Relaxed point defects in Mg2Al2Te2Se3 (P-3m1)

Each is one defect in a periodic cell, named by the atoms that it adds and removes. Nearby atoms may have rearranged, and its site needn't be the most stable one. Unless it was free, the lattice is the bulk crystal's, which may come from another functional.

Mg in place of one Se atom (Al14Mg15Se20Te14, charge -4), loosely relaxed in r2SCAN+rVV10:
63
Lattice="8.0758 6.9938 0 -2.0189 10.4907 0 0 0 16.5649" pbc="T T T"
Se 4.035 14.042 0.046
Se 0.032 0.029 0.061
Se 1.961 3.437 0.122
Se 3.882 6.89 0.058
Se -0.049 6.96 0.077
Se 2.069 10.465 0.141
Se 6.004 10.496 0.054
Mg 6.012 5.811 1.515
Mg 4.049 9.238 1.547
Mg 0.001 2.306 1.606
Mg 1.984 5.781 1.562
Mg -0.031 9.332 1.637
Mg 1.998 12.811 1.634
Mg 6.034 12.807 1.564
Se 4.02 4.652 2.932
Se 2.007 8.117 2.924
Se 6.029 8.103 2.895
Se 4.052 11.595 2.915
Se 6.001 15.139 2.918
Se -0.035 4.651 2.955
Se -0.016 11.638 3.078
Al 4.039 4.672 5.231
Al 1.943 8.101 5.218
Al 5.946 8.239 5.202
Al 4.012 11.705 5.213
Al 5.995 15.159 5.22
Al -0.075 4.666 5.254
Al -0.05 11.656 5.419
Te -0.143 2.364 6.5
Te 1.979 5.791 6.51
Te 6.012 5.887 6.472
Te -0.055 9.23 6.479
Te 3.906 9.353 6.471
Te 6.01 12.842 6.519
Te 2.04 12.882 6.492
Te -0.011 11.668 8.932
Te 5.999 8.142 10.036
Te 3.864 11.688 10.229
Te 6.099 15.171 10.203
Te 3.959 4.532 10.268
Te -0.111 4.565 10.252
Te 1.907 8.25 10.253
Al 0.559 1.51 11.14
Al 1.923 5.857 11.239
Al 6.022 5.824 11.279
Al 4.041 9.329 11.31
Al 5.96 12.831 11.328
Al 1.232 12.367 11.365
Al -0.04 9.929 11.515
Mg 1.324 3.119 13.115
Se 1.952 5.675 13.637
Se 6.159 6.04 13.641
Se 4.196 9.271 13.667
Se 5.977 12.847 13.691
Se 0.099 9.212 13.834
Se 1.943 12.873 13.814
Mg 6.828 8.65 14.321
Mg 4.174 4.754 14.95
Mg 2.13 8.104 15.005
Mg 3.985 11.623 14.959
Mg 6.047 15.182 14.956
Mg -0.173 4.7 15.165
Mg 0.126 11.474 15.221

Mg in place of one Se atom (Al14Mg15Se20Te14, charge +3, atomic moments summing to 0.3 μB), relaxed in r2SCAN+rVV10:
63
Lattice="8.0758 6.9938 0 -2.0189 10.4907 0 0 0 16.5649" pbc="T T T"
Se 6.095 10.436 0.046
Se 1.969 10.496 0.047
Se 4.064 14.059 0.047
Se 1.967 3.439 0.078
Se 4.094 6.975 0.073
Se -0.031 7.068 0.077
Mg 2.015 5.833 1.705
Mg 4.131 9.351 1.689
Mg 1.984 12.725 1.693
Mg 5.989 12.898 1.694
Mg -0.013 2.606 1.852
Mg 5.815 5.677 1.857
Mg 0.242 9.186 1.859
Se 6.137 8.106 2.891
Se -0.09 11.597 2.891
Se 6.055 15.246 2.899
Se 3.88 4.526 3.038
Se -0.042 4.854 3.038
Se 2.211 8.1 3.041
Se 4.038 11.659 2.964
Al 6.081 8.14 5.227
Al -0.013 11.633 5.227
Al 6.065 15.162 5.234
Al 4.049 11.649 5.282
Al 4.02 4.632 5.354
Al 0.003 4.683 5.355
Al 2.055 8.139 5.358
Te 0.001 2.309 6.5
Te 6.066 5.828 6.501
Te -0.01 9.325 6.505
Te 4.09 9.323 6.523
Te 1.994 12.767 6.519
Te 6.033 12.858 6.529
Te 2.021 5.822 6.612
Te 4.042 11.661 10.046
Te 0.037 4.645 10.104
Te 3.995 4.687 10.091
Te 2.022 8.112 10.089
Te 6.014 8.17 10.092
Te 0.054 11.639 10.116
Te 6.048 15.143 10.152
Al 0.002 2.296 11.316
Al 6.013 5.839 11.318
Al 0.021 9.301 11.331
Al 3.991 9.346 11.297
Al 6.062 12.772 11.312
Al 2.056 12.855 11.311
Al 2.003 5.822 11.402
Mg 8.065 7.012 13.035
Se 3.796 9.414 13.612
Se 6.084 12.597 13.627
Se 2.207 12.985 13.625
Se 0.006 2.398 13.731
Se 2.01 5.835 13.719
Se 5.999 5.846 13.729
Se 0.012 9.305 13.741
Mg 5.691 8.394 14.942
Mg 0.365 11.863 14.948
Mg 6.031 14.747 14.951
Mg 0.044 4.735 15.142
Mg 3.943 4.679 15.148
Mg 2.049 8.085 15.145
Mg 4.033 11.657 15.052

Mg in place of one Se atom (Al14Mg15Se20Te14, charge -1, atomic moments summing to 0.4 μB), relaxed in r2SCAN+rVV10:
63
Lattice="8.0758 6.9938 0 -2.0189 10.4907 0 0 0 16.5649" pbc="T T T"
Se 2.138 10.482 0.047
Se 3.951 6.945 0.06
Se -0.001 7.135 0.079
Mg 0.015 2.325 1.539
Mg 6.089 12.866 1.528
Mg 1.942 5.84 1.594
Mg 6.043 5.767 1.593
Mg 0.021 9.287 1.623
Mg 2.066 12.807 1.592
Mg 4.044 9.318 1.653
Se -0.019 4.64 2.906
Se 3.995 4.644 2.912
Se 6.075 8.135 2.9
Se 0.019 11.642 2.901
Se 4.094 11.662 2.913
Se 6.046 15.158 2.943
Se 2.038 8.145 2.982
Al 0.02 4.67 5.216
Al 4.041 4.661 5.22
Al 6.063 8.155 5.214
Al 0.026 11.647 5.211
Al 4.064 11.66 5.219
Al 6.06 15.149 5.25
Al 2.029 8.148 5.284
Te 0.013 2.331 6.45
Te 2.023 5.811 6.521
Te 6.046 5.835 6.48
Te -0.001 9.337 6.501
Te 4.051 9.34 6.487
Te 2.035 12.828 6.468
Te 6.076 12.806 6.485
Te 6.009 14.996 9.793
Te 5.951 8.292 9.883
Te 0.068 11.815 9.904
Te 0.063 4.673 10.038
Te 4.009 11.677 10.135
Te 4.207 4.873 10.272
Te 1.804 8.264 10.255
Al 6.114 12.813 11.245
Al 2.02 5.884 11.321
Al 3.947 9.286 11.277
Al -0.641 9.697 11.333
Al 1.996 12.971 11.277
Al -0.039 2.242 11.377
Al 6.673 6.214 11.351
Mg 0.003 0.581 13.534
Se 3.998 9.254 13.629
Se 6.171 12.717 13.592
Se 2.032 12.85 13.625
Se 1.886 5.685 13.668
Se 6.078 5.891 13.68
Se -0.002 9.404 13.655
Mg -0.004 3.921 14.507
Mg 4.073 11.639 14.877
Mg 3.982 4.659 14.964
Mg 1.969 8.045 14.979
Mg 6.102 15.032 15.006
Mg 5.771 8.177 15.27
Mg 0.298 11.676 15.263
Se 8.06 7.041 16.541
Se 6.095 10.5 16.516
Se 4.047 14.003 16.547
Se 2.006 3.478 16.556

Mg in place of one Te atom (Al14Mg15Se21Te13, charge +2), loosely relaxed in r2SCAN+rVV10:
63
Lattice="8.0758 6.9938 0 -2.0189 10.4907 0 0 0 16.5649" pbc="T T T"
Se 5.918 10.537 0.012
Se 3.999 13.951 0.03
Se 1.957 10.499 0.053
Mg -0.16 2.401 1.437
Mg 6.121 12.854 1.375
Mg 3.986 9.219 1.53
Mg 1.81 12.87 1.472
Mg 1.997 5.768 1.575
Mg 6.044 5.828 1.582
Mg -0.074 9.345 1.574
Se -0.078 4.638 2.858
Se 4.067 4.651 2.918
Se 1.981 8.058 2.934
Se 6.038 8.184 2.877
Se 6.027 15.044 2.909
Se -0.23 11.688 2.972
Se 3.522 11.414 3.194
Al 1.399 11.323 4.508
Al 0.024 3.979 5.094
Al 6.682 8.577 5.092
Al 4.341 4.74 5.211
Al 2.086 7.817 5.224
Al 6.34 15.338 5.163
Al 4.245 11.668 5.396
Te 0.377 9.475 6.314
Te 2.064 5.461 6.399
Te 6.414 6.085 6.382
Te 4.325 9.198 6.394
Te 6.386 12.758 6.365
Te 2.249 12.91 6.535
Mg 5.841 10.674 8.29
Te 4.017 4.67 9.99
Te 1.995 8.204 10.019
Te 6.057 15.145 10.035
Te -0.058 4.63 10.148
Te 6.026 8.194 10.145
Te -0.08 11.672 10.052
Te 3.999 11.679 10.22
Al 6.033 5.746 11.31
Al 2.06 5.903 11.284
Al -0.031 9.342 11.338
Al 1.846 12.905 11.346
Al -0.026 2.308 11.442
Al 3.956 9.299 11.42
Al 6.04 12.896 11.424
Se 1.984 5.828 13.566
Se 6.018 5.817 13.597
Se -0.018 9.325 13.628
Se 1.97 12.821 13.627
Se -0.058 2.335 13.719
Se 3.99 9.331 13.697
Se 6.008 12.845 13.698
Mg -0.03 4.704 14.974
Mg 3.995 4.668 14.97
Mg 1.984 8.143 14.992
Mg 5.994 8.117 15.007
Mg -0.044 11.628 15.005
Mg 3.968 11.672 15.033
Mg 6.031 15.184 14.997
Se 1.96 3.523 16.507
Se 0.013 7.004 16.524
Se 4.011 6.961 16.533
Se 8.031 6.978 16.543

Mg in place of one Te atom (Al14Mg15Se21Te13, charge -2), loosely relaxed in r2SCAN+rVV10:
63
Lattice="8.0758 6.9938 0 -2.0189 10.4907 0 0 0 16.5649" pbc="T T T"
Mg 0.026 2.325 1.588
Mg 2.024 5.792 1.616
Mg 6.075 5.832 1.623
Mg 0.007 9.311 1.616
Mg 4.058 9.32 1.601
Mg 2.023 12.834 1.604
Mg 6.053 12.785 1.626
Se 0.007 4.627 2.854
Se 4.069 4.681 2.925
Se 2.018 8.129 2.893
Se 6.063 8.172 2.863
Se 0.052 11.641 2.855
Se 4.022 11.641 2.917
Se 6.061 15.131 2.909
Al 0.019 3.732 5.085
Al 1.849 1.706 5.164
Al 1.883 8.088 5.22
Al 6.263 8.736 5.173
Al 6.074 15.167 5.25
Al 4.09 4.831 5.26
Al 4.046 11.682 5.251
Te -0.026 9.531 6.345
Te 1.842 5.641 6.367
Te 6.157 6.129 6.352
Te 3.92 9.302 6.422
Te 6.147 12.742 6.373
Te 2.111 12.966 6.45
Mg 0.033 2.023 7.496
Te -0.007 4.648 10.047
Te 2.006 8.148 10.038
Te 4.038 11.645 10.047
Te 4.042 4.655 10.068
Te 6.038 8.144 10.067
Te 0.011 11.646 10.079
Te 6.056 15.15 10.052
Al -0.015 2.328 11.344
Al 2.005 5.825 11.316
Al 6.049 5.811 11.342
Al -0.002 9.31 11.339
Al 4.004 9.322 11.329
Al 2.037 12.815 11.341
Al 6.045 12.821 11.32
Se 0.007 2.332 13.635
Se 2.008 5.836 13.61
Se 6.063 5.829 13.639
Se -0.007 9.325 13.634
Se 4.028 9.321 13.621
Se 2.025 12.83 13.634
Se 6.048 12.827 13.615
Mg -0.006 4.674 15.013
Mg 4.034 4.674 15.009
Mg 2.014 8.159 15.021
Mg 6.051 8.167 15.019
Mg 0.015 11.653 15.028
Mg 4.038 11.651 15.011
Mg 6.06 15.142 15.028
Se 2.057 3.51 16.498
Se -0.001 6.981 16.532
Se 4.034 6.986 16.53
Se -2.014 10.477 16.524
Se 2.032 10.469 16.527
Se 6.032 10.495 16.488
Se 4.044 13.979 16.551

Mg in place of one Te atom (Al14Mg15Se21Te13, charge -4), loosely relaxed in r2SCAN+rVV10:
63
Lattice="8.0758 6.9938 0 -2.0189 10.4907 0 0 0 16.5649" pbc="T T T"
Mg 0.008 2.336 1.664
Mg 1.999 5.809 1.666
Mg 6.061 5.877 1.681
Mg 4.073 9.327 1.679
Mg -0.004 9.363 1.67
Mg 2.002 12.822 1.667
Mg 6.075 12.807 1.676
Se 0.003 4.653 2.885
Se 4.044 4.664 2.914
Se 2.023 8.161 2.901
Se 6.077 8.183 2.904
Se 0.004 11.668 2.886
Se 4.035 11.665 2.921
Se 6.054 15.161 2.907
Al 0.033 3.942 5.249
Al 1.421 1.507 5.254
Al 4.029 4.621 5.284
Al 2.034 8.137 5.267
Al 6.691 8.491 5.285
Al 4.058 11.657 5.292
Al 6.051 15.167 5.279
Te 6.137 12.802 6.349
Te 1.952 5.775 6.37
Te 6.026 5.898 6.361
Te 4.094 9.294 6.376
Te 0.013 9.374 6.361
Te 1.949 12.745 6.372
Mg 0.023 2.306 7.45
Te -0.012 4.665 9.977
Te 6.051 8.147 9.986
Te 2.019 8.161 9.996
Te 0.004 11.651 9.962
Te 4.049 11.657 10.038
Te 6.073 15.161 10.047
Te 4.04 4.645 10.052
Al -0.006 2.329 11.271
Al 1.995 5.836 11.283
Al 6.048 5.826 11.306
Al 4.028 9.307 11.297
Al 0.031 9.355 11.304
Al 2.009 12.782 11.307
Al 6.066 12.835 11.314
Se -0.002 2.342 13.576
Se 2.016 5.848 13.586
Se 6.055 5.836 13.608
Se -0.005 9.327 13.606
Se 4.029 9.337 13.6
Se 2.011 12.839 13.609
Se 6.044 12.834 13.616
Mg -0.001 4.676 15.014
Mg 4.036 4.676 15.024
Mg 2.017 8.171 15.025
Mg 6.053 8.172 15.015
Mg 0 11.66 15.015
Mg 4.027 11.668 15.029
Mg 6.051 15.157 15.032
Se 2.03 3.512 16.477
Se 0.004 6.998 16.516
Se 4.04 6.993 16.519
Se -2.017 10.482 16.484
Se 2.022 10.49 16.52
Se 6.037 10.504 16.484
Se 4.035 13.986 16.529

Mg in place of one Te atom (Al14Mg15Se21Te13, charge +1, atomic moments summing to 0.3 μB), loosely relaxed in r2SCAN+rVV10:
63
Lattice="8.0758 6.9938 0 -2.0189 10.4907 0 0 0 16.5649" pbc="T T T"
Se 5.905 10.548 0.01
Se 3.983 13.941 0.041
Se 1.962 10.509 0.052
Mg 6.116 12.882 1.369
Mg -0.2 2.405 1.466
Mg 3.933 9.244 1.545
Mg 1.809 12.871 1.505
Mg 1.972 5.765 1.583
Mg 6.01 5.843 1.573
Mg -0.091 9.377 1.571
Se -0.13 4.656 2.868
Se 4.036 4.662 2.931
Se 1.922 8.058 2.904
Se 5.965 8.192 2.867
Se -0.243 11.715 2.946
Se 5.992 15.089 2.867
Se 3.472 11.406 3.317
Al 1.317 11.347 4.554
Al -0.163 4.072 5.132
Al 6.474 8.632 5.105
Al 6.241 15.3 5.142
Al 4.234 4.759 5.237
Al 2.061 7.873 5.208
Al 4.141 11.654 5.559
Te 0.276 9.474 6.284
Te 1.948 5.505 6.387
Te 6.331 6.116 6.359
Te 4.185 9.17 6.536
Te 6.266 12.848 6.451
Te 2.103 12.946 6.582
Mg 6.749 10.118 7.853
Te 4.092 4.66 10.036
Te 2.045 8.171 10.044
Te 0 11.653 10.076
Te 4.06 11.658 10.088
Te 6.111 15.145 10.05
Te 0.037 4.644 10.164
Te 6.096 8.154 10.176
Al 6.102 5.749 11.348
Al 2.118 5.867 11.321
Al 0.028 9.322 11.345
Al 2.007 12.836 11.327
Al 0.05 2.312 11.433
Al 4.022 9.337 11.358
Al 6.058 12.847 11.356
Se 2.016 5.847 13.607
Se 6.034 5.814 13.64
Se -0.008 9.337 13.641
Se 4.008 9.351 13.649
Se 1.979 12.825 13.627
Se 6.012 12.844 13.646
Se -0.042 2.348 13.715
Mg -0.028 4.721 14.955
Mg 3.997 4.661 14.982
Mg 5.99 8.143 14.998
Mg 2.006 8.167 14.979
Mg -0.035 11.65 15.003
Mg 3.975 11.686 14.997
Mg 6.037 15.176 14.986
Se 1.957 3.535 16.524
Se 0 7.004 16.503
Se 4.012 6.983 16.534
Se 8.025 7.004 16.547

Mg in place of one Te atom (Al14Mg15Se21Te13, charge -1, atomic moments summing to 0.3 μB), loosely relaxed in r2SCAN+rVV10:
63
Lattice="8.0758 6.9938 0 -2.0189 10.4907 0 0 0 16.5649" pbc="T T T"
Mg 0.024 2.329 1.565
Mg 2.024 5.787 1.61
Mg 6.082 5.808 1.58
Mg 0 9.326 1.617
Mg 4.041 9.324 1.567
Mg 2.016 12.833 1.609
Mg 6.072 12.769 1.619
Se 6.051 8.165 2.822
Se 0.01 4.596 2.903
Se 4.083 4.693 2.932
Se 2.014 8.124 2.896
Se 4.028 11.639 2.921
Se 0.029 11.673 2.923
Se 6.068 15.125 2.911
Al 6.18 8.753 5.083
Al -0.15 3.874 5.161
Al 1.908 8.062 5.211
Al 4.037 11.687 5.243
Al -0.103 12.09 5.244
Al 6.105 15.191 5.235
Al 4.103 4.843 5.252
Te 6.206 6.187 6.342
Te 1.845 5.627 6.364
Te 3.924 9.3 6.424
Te 0.019 9.478 6.395
Te 6.123 12.771 6.391
Te 2.145 12.992 6.472
Mg 0.055 1.797 7.34
Te 2.008 8.154 10.039
Te 4.028 11.653 10.04
Te 6.056 15.155 10.043
Te 0.003 4.657 10.07
Te 4.045 4.677 10.055
Te 6.049 8.17 10.093
Te -0.003 11.662 10.091
Al 2.019 5.839 11.326
Al 6.058 5.818 11.337
Al -0.007 9.302 11.332
Al 3.993 9.341 11.332
Al 2.039 12.845 11.329
Al 6.037 12.827 11.31
Al -0.014 2.348 11.369
Se 2.013 5.827 13.618
Se 6.067 5.831 13.632
Se -0.001 9.319 13.627
Se 4.026 9.322 13.623
Se 2.021 12.825 13.624
Se 6.055 12.826 13.604
Se 0.005 2.332 13.656
Mg -0.007 4.676 15.012
Mg 4.041 4.666 15.004
Mg 2.015 8.148 15.015
Mg 6.045 8.161 15.017
Mg 0.015 11.647 15.016
Mg 4.043 11.657 14.998
Mg 6.062 15.139 15.016
Se 2.051 3.503 16.528
Se -0.005 6.968 16.547
Se 4.039 6.988 16.526
Se -2 10.478 16.54
Se 2.014 10.481 16.546
Se 6.032 10.507 16.5
Se 4.038 13.981 16.547

Mg in place of one Te atom (Al14Mg15Se21Te13, charge -3, atomic moments summing to 0.4 μB), loosely relaxed in r2SCAN+rVV10:
63
Lattice="8.0758 6.9938 0 -2.0189 10.4907 0 0 0 16.5649" pbc="T T T"
Mg 0.02 2.323 1.629
Mg 2.018 5.802 1.643
Mg 0.002 9.333 1.643
Mg 2.018 12.826 1.645
Mg 6.066 12.79 1.647
Mg 6.078 5.856 1.656
Mg 4.076 9.321 1.653
Se 0.006 4.641 2.87
Se 4.064 4.673 2.917
Se 2.027 8.144 2.893
Se 6.084 8.173 2.898
Se 0.028 11.65 2.868
Se 4.033 11.651 2.925
Se 6.062 15.135 2.907
Al 1.555 1.565 5.208
Al -0.056 3.902 5.179
Al 1.971 8.106 5.24
Al 6.541 8.628 5.246
Al 4.064 4.705 5.27
Al 4.022 11.641 5.28
Al 6.058 15.159 5.262
Te 1.891 5.7 6.348
Te 6.088 6.005 6.345
Te -0.005 9.435 6.337
Te 4.013 9.273 6.396
Te 1.995 12.835 6.398
Te 6.114 12.768 6.357
Mg 0.044 2.253 7.469
Te -0.006 4.662 10.024
Te 6.047 8.15 10.022
Te 2.015 8.159 10.016
Te 0.01 11.652 10.022
Te 4.045 11.658 10.041
Te 4.042 4.656 10.054
Te 6.064 15.162 10.051
Al -0.01 2.328 11.307
Al 2.007 5.839 11.303
Al 6.048 5.827 11.323
Al 0.016 9.334 11.321
Al 4.023 9.319 11.308
Al 2.023 12.81 11.321
Al 6.054 12.835 11.321
Se 0.004 2.338 13.605
Se 2.016 5.844 13.601
Se 6.062 5.83 13.621
Se -0.002 9.325 13.618
Se 4.033 9.329 13.606
Se 2.02 12.835 13.619
Se 6.049 12.829 13.618
Mg 0 4.674 15.018
Mg 4.04 4.673 15.02
Mg 2.021 8.167 15.024
Mg 6.054 8.166 15.015
Mg 0.01 11.655 15.02
Mg 4.033 11.657 15.022
Mg 6.057 15.15 15.03
Se 2.043 3.51 16.492
Se 0.006 6.99 16.525
Se 4.046 6.993 16.528
Se -2.014 10.476 16.5
Se 2.029 10.481 16.524
Se 6.038 10.496 16.49
Se 4.038 13.979 16.54

Al in place of one Se atom (Al15Mg14Se20Te14, charge +1), relaxed in r2SCAN+rVV10:
63
Lattice="8.0758 6.9938 0 -2.0189 10.4907 0 0 0 16.5649" pbc="T T T"
Se 1.965 3.544 0.03
Se 4.044 7.005 0.022
Se 0.016 7.075 0.01
Se 6.097 10.542 0.006
Se 6.045 17.404 0.086
Mg 6.066 5.808 1.635
Mg 2.006 5.859 1.649
Mg 4.031 9.342 1.646
Mg 2.043 12.844 1.622
Mg 6.058 12.859 1.608
Mg -0.012 2.357 1.651
Mg -0.023 9.318 1.652
Se -0.01 4.691 2.937
Se 4.027 4.674 2.914
Se 2.017 8.176 2.93
Se 6.049 8.162 2.924
Se 0.012 11.668 2.909
Se 4.053 11.675 2.903
Se 6.048 15.139 2.956
Al 0.009 4.667 5.243
Al 4.038 4.658 5.22
Al 2.023 8.137 5.235
Al 6.062 8.148 5.23
Al 0.016 11.641 5.216
Al 4.057 11.654 5.212
Al 6.06 15.113 5.257
Te 4.029 9.33 6.449
Te 2.034 12.823 6.444
Te 0.009 2.326 6.457
Te 2.023 5.819 6.497
Te 6.051 5.811 6.467
Te 0.001 9.309 6.463
Te 6.055 12.793 6.509
Te 5.887 8.089 9.774
Te 0.205 11.582 9.766
Te 6.073 15.068 10.043
Te 4.028 4.615 10.1
Te 2.004 8.058 10.117
Te 4.059 11.625 10.117
Te 0.014 4.468 10.207
Al 0.014 1.875 11.039
Al 6.09 5.875 11.174
Al -0.033 9.381 11.181
Al 4.039 9.262 11.299
Al 1.998 12.785 11.312
Al 2.001 5.739 11.375
Al 6.093 12.743 11.359
Al 0.025 0.871 13.356
Se 6.231 6.051 13.513
Se -0.159 9.533 13.519
Se 4.083 9.319 13.623
Se 1.92 12.908 13.63
Se 1.985 5.859 13.692
Se 6.085 12.812 13.673
Mg 3.981 11.693 14.923
Mg 2.066 8.2 15.047
Mg 4.007 4.719 15.051
Mg 0 4.767 15.146
Mg 6.051 15.118 15.053
Mg 6.001 8.256 15.273
Mg 0.051 11.752 15.288
Se 3.995 14.022 16.52
Se 2.04 10.497 16.555

Al in place of one Se atom (Al15Mg14Se20Te14, charge +3), loosely relaxed in r2SCAN+rVV10:
63
Lattice="8.0758 6.9938 0 -2.0189 10.4907 0 0 0 16.5649" pbc="T T T"
Se -0.005 7.17 0.021
Se 2.115 10.47 0.032
Se 3.987 6.965 0.065
Mg -0.005 2.507 1.61
Mg 6.013 12.908 1.631
Mg 1.982 5.851 1.696
Mg 4.096 9.373 1.715
Mg 2.041 12.806 1.679
Mg 5.85 5.716 1.773
Mg 0.199 9.247 1.789
Se 6.132 8.133 2.824
Se -0.049 11.641 2.817
Se -0.053 4.759 2.932
Se 4.062 11.694 2.931
Se 6.053 15.248 2.855
Se 3.904 4.586 2.996
Se 2.152 8.131 3.014
Al 0.004 4.686 5.248
Al 6.085 8.16 5.16
Al 0.002 11.657 5.153
Al 4.058 11.665 5.248
Al 6.06 15.158 5.185
Al 4.01 4.645 5.31
Al 2.052 8.145 5.328
Te 0.011 2.33 6.415
Te 6.058 5.842 6.429
Te -0.012 9.346 6.429
Te 4.097 9.332 6.468
Te 2.002 12.78 6.466
Te 6.06 12.852 6.471
Te 1.996 5.816 6.553
Te 3.991 4.564 10.015
Te 2.065 8.029 10.012
Te 6.071 8.124 9.975
Te 0.009 11.614 9.975
Te 6.076 15.016 9.972
Te 4.035 11.587 10.074
Te 0 4.443 10.306
Al 6.037 5.755 11.069
Al 0.034 9.258 11.084
Al 4.052 9.238 11.275
Al 1.999 12.744 11.285
Al 6.042 12.748 11.334
Al 2.02 5.752 11.351
Al 0.007 2.038 11.497
Se 6.13 5.923 13.432
Se -0.069 9.402 13.445
Al 0.009 0.364 13.539
Se 3.977 9.363 13.601
Se 6.089 12.792 13.65
Se 2.018 12.95 13.608
Se 2.017 5.875 13.667
Mg 4.035 11.716 14.947
Mg 6.019 15.024 15.045
Mg 3.971 4.719 15.083
Mg 2.051 8.163 15.066
Mg 0.021 4.914 15.167
Mg 5.668 8.32 15.266
Mg 0.388 11.797 15.264
Se 0.002 0.316 15.989
Se 1.959 3.578 16.539
Se 6.1 10.591 16.516
Se 3.992 14.095 16.553

Al in place of one Se atom (Al15Mg14Se20Te14, charge +5), loosely relaxed in r2SCAN+rVV10:
63
Lattice="8.0758 6.9938 0 -2.0189 10.4907 0 0 0 16.5649" pbc="T T T"
Se 1.933 3.387 0.048
Se 6.117 10.445 0.021
Se 2.016 10.461 0.038
Se 4.057 14.058 0.027
Se 4.126 6.938 0.06
Se -0.007 7.095 0.065
Mg 2.036 5.831 1.81
Mg 4.165 9.351 1.759
Mg 1.991 12.685 1.765
Mg 5.99 12.889 1.755
Mg 0.007 2.565 1.916
Mg 5.859 5.665 1.924
Mg 0.236 9.18 1.931
Se 6.154 8.095 2.905
Se -0.074 11.575 2.916
Se 6.068 15.224 2.929
Se 3.907 4.499 3.036
Se -0.037 4.834 3.038
Se 4.055 11.652 2.983
Se 2.232 8.109 3.051
Al 6.085 8.132 5.25
Al 0.003 11.622 5.259
Al 4.053 11.64 5.312
Al 6.068 15.144 5.269
Al 4.022 4.616 5.362
Al 0.008 4.682 5.365
Al 2.07 8.132 5.376
Te 0.009 2.311 6.495
Te 6.061 5.813 6.5
Te 0.003 9.307 6.509
Te 4.1 9.313 6.538
Te 2.002 12.766 6.534
Te 6.042 12.841 6.541
Te 2.031 5.811 6.602
Te -0.002 4.743 10.012
Te 3.949 4.675 10.046
Te 2.013 8.129 10.046
Te 5.992 8.198 10.033
Te 4.002 11.676 10.001
Te -0.007 11.682 10.089
Te 6.015 15.154 10.1
Al -0.057 2.433 11.146
Al 5.947 5.84 11.183
Al 0.028 9.307 11.203
Al 3.968 9.382 11.284
Al 6.006 12.788 11.292
Al 2.035 12.855 11.303
Al 1.978 5.842 11.399
Al 8.062 7.039 13.156
Se -0.044 2.304 13.564
Se 6.1 5.923 13.608
Se -0.088 9.399 13.642
Se 3.687 9.425 13.592
Se 6.135 12.525 13.598
Se 2.277 13.072 13.605
Se 2.009 5.823 13.719
Mg 5.566 8.459 14.969
Mg 0.538 11.886 14.994
Mg 6.049 14.616 15.002
Mg 4.056 11.658 15.092
Mg 0.066 4.782 15.246
Mg 3.883 4.638 15.264
Mg 2.108 8.023 15.251

Al in place of one Se atom (Al15Mg14Se20Te14, charge -1), loosely relaxed in r2SCAN+rVV10:
63
Lattice="8.0758 6.9938 0 -2.0189 10.4907 0 0 0 16.5649" pbc="T T T"
Se 4.021 6.926 0.034
Se 2.069 10.433 0.011
Se 0.004 6.942 0.07
Se 6.064 17.373 0.16
Mg 2.053 12.746 1.528
Mg 0.022 2.262 1.613
Mg 1.994 5.749 1.594
Mg 6.077 5.72 1.619
Mg 0.021 9.255 1.619
Mg 4.011 9.265 1.59
Mg 6.079 12.791 1.571
Se 4.03 4.582 2.909
Se 2.02 8.082 2.947
Se 6.041 8.1 2.926
Se 0.043 11.6 2.941
Se 4.069 11.603 2.898
Se -0.007 4.591 2.952
Se 6.073 15.08 2.977
Al 4.038 4.615 5.214
Al 2.009 8.112 5.248
Al 6.05 8.123 5.227
Al 0.029 11.612 5.24
Al 4.042 11.632 5.2
Al 0.015 4.632 5.253
Al 6.065 15.108 5.272
Te 0.007 2.29 6.466
Te 2.037 5.788 6.507
Te 6.037 5.787 6.472
Te 0.004 9.294 6.513
Te 4.016 9.314 6.451
Te 2.033 12.798 6.492
Te 6.044 12.773 6.497
Te 5.827 8.254 9.702
Te 0 4.885 9.926
Te -0.017 11.871 10.011
Te 6.025 15.194 9.955
Te 3.983 11.751 10.148
Te 4.175 4.897 10.278
Te 1.808 8.356 10.267
Al -0.307 2.507 11.051
Al 2.017 5.947 11.295
Al 3.978 9.341 11.266
Al 6.056 12.924 11.278
Al 1.952 13.022 11.331
Al 6.659 6.384 11.431
Al -0.509 9.726 11.522
Al 0.025 1.076 13.076
Se 1.974 5.656 13.631
Se 4.223 9.225 13.597
Se 6.093 12.766 13.608
Se 6.131 5.877 13.7
Se 0.113 9.154 13.735
Se 1.96 12.763 13.656
Mg 4.041 4.585 14.948
Mg 2.179 8.023 14.887
Mg 4.024 11.585 14.871
Mg 6.108 15.102 15
Mg -0.006 4.717 15.095
Mg -0.032 11.513 15.101
Mg 6.087 8.056 15.263
Se 6.131 10.426 16.528
Se 1.973 3.419 16.557
Se 4.049 13.939 16.551
